Relaxed point defects in AsSbIn2 (P212121)

Each is one defect in a periodic cell, named by the atoms that it adds and removes. Nearby atoms may have rearranged, and its site needn't be the most stable one. Unless it was free, the lattice is the bulk crystal's, which may come from another functional.

In in place of one Sb atom (As12In25Sb11, charge -2), relaxed in r2SCAN+rVV10:
48
Lattice="7.6439 -7.186 0 0 -7.186 8.9341 -7.6439 -7.186 -8.9341" pbc="T T T"
In 0.243 -13.458 -7.928
Sb -6.567 -8.977 -7.881
Sb -1.099 -12.629 -5.58
In -3.732 -11.488 -5.648
In -0.216 -9.897 -5.6
As -2.836 -8.976 -5.551
In -4.155 -8.067 -3.458
As 0.906 -16.121 -3.407
As 0.947 -8.94 -3.385
Sb -4.89 -12.522 -3.282
Sb 2.735 -12.525 -3.283
In 0.086 -6.432 -3.281
In 0.039 -13.619 -3.217
In -0.123 -10.072 -1.282
In -0.099 -2.854 -1.272
In 0.057 -17.365 -1.219
Sb -2.649 -16.132 -1.092
As -1.06 -12.552 -1.095
Sb 4.887 -8.925 -1.12
Sb -2.726 -8.835 -1.118
As -0.991 -5.361 -1.135
In -3.59 -11.534 -0.964
In 4.069 -11.642 -0.939
In 0.254 -13.731 0.946
In 0.243 -6.311 1.001
In 1.199 -16.416 1.08
Sb 1.021 -9.022 1.089
As 2.837 -5.423 1.141
In -3.881 -15.078 1.21
In 3.634 -15.129 1.25
As -4.799 -12.569 1.159
As 2.822 -12.581 1.166
In 3.69 -7.936 1.227
Sb -1.102 -12.676 3.29
In -3.724 -11.456 3.32
In 3.925 -11.471 3.261
Sb -1.058 -5.404 3.326
In -0.251 -9.976 3.43
In 7.391 -9.868 3.37
As -2.769 -8.961 3.375
As 4.813 -8.957 3.382
In 3.532 -15.266 5.472
As 1.023 -8.98 5.53
Sb 2.775 -12.538 5.611
In 3.606 -8.038 5.556
In 0.099 -6.498 5.644
As 6.611 -12.643 7.76
In 4.082 -11.635 7.951

In in place of one Sb atom (As12In25Sb11, charge -1, atomic moments summing to 0.5 μB), relaxed in r2SCAN+rVV10:
48
Lattice="7.6439 -7.186 0 0 -7.186 8.9341 -7.6439 -7.186 -8.9341" pbc="T T T"
In 0.226 -13.515 -7.952
Sb -6.563 -9.023 -7.899
Sb -1.088 -12.656 -5.598
In -3.707 -11.476 -5.635
In -0.155 -9.95 -5.546
As -2.774 -8.98 -5.539
In -4.138 -8.086 -3.462
As 0.92 -16.13 -3.449
Sb 2.752 -12.552 -3.272
Sb -4.897 -12.532 -3.297
As 0.915 -8.937 -3.338
In 0.066 -6.425 -3.292
In 0.051 -13.632 -3.232
In 0.098 -17.407 -1.283
In -0.096 -2.861 -1.301
In -0.171 -10.043 -1.231
Sb -2.607 -16.125 -1.081
As -1.038 -12.548 -1.103
Sb -2.85 -8.908 -1.066
Sb 4.904 -8.895 -1.109
As -0.998 -5.356 -1.144
In 4.092 -11.605 -0.965
In -3.614 -11.631 -0.949
In 0.351 -13.621 0.929
In 1.135 -16.391 1.05
In 0.259 -6.268 0.991
Sb 1.015 -8.983 1.092
In -3.883 -15.132 1.227
As -4.82 -12.632 1.167
As 2.849 -12.48 1.178
In 3.695 -7.91 1.236
As 2.849 -5.394 1.15
In 3.674 -14.987 1.284
Sb -1.084 -12.669 3.255
In -3.745 -11.522 3.305
In 3.928 -11.427 3.326
In 7.378 -9.879 3.349
Sb -1.077 -5.411 3.312
In -0.287 -9.949 3.397
As -2.876 -9.001 3.382
As 4.824 -8.925 3.39
In 3.504 -15.262 5.513
As 1.018 -8.994 5.5
Sb 2.759 -12.535 5.634
In 3.614 -8.041 5.569
In 0.085 -6.519 5.619
As 6.616 -12.661 7.742
In 4.1 -11.624 7.954
